Relaxed crystal structures

Nb3ZnN (Cmcm), relaxed in r2SCAN:
{"group": "Cmcm", "cell": {"a": 3.23, "b": 10.693, "c": 8.359}, "sites": [["Nb", "4c", 0, 0.0474, 0.25], ["Nb", "8f", 0, 0.3677, 0.0483], ["Zn", "4c", 0, 0.744, 0.25], ["N", "4a", 0, 0, 0]]}
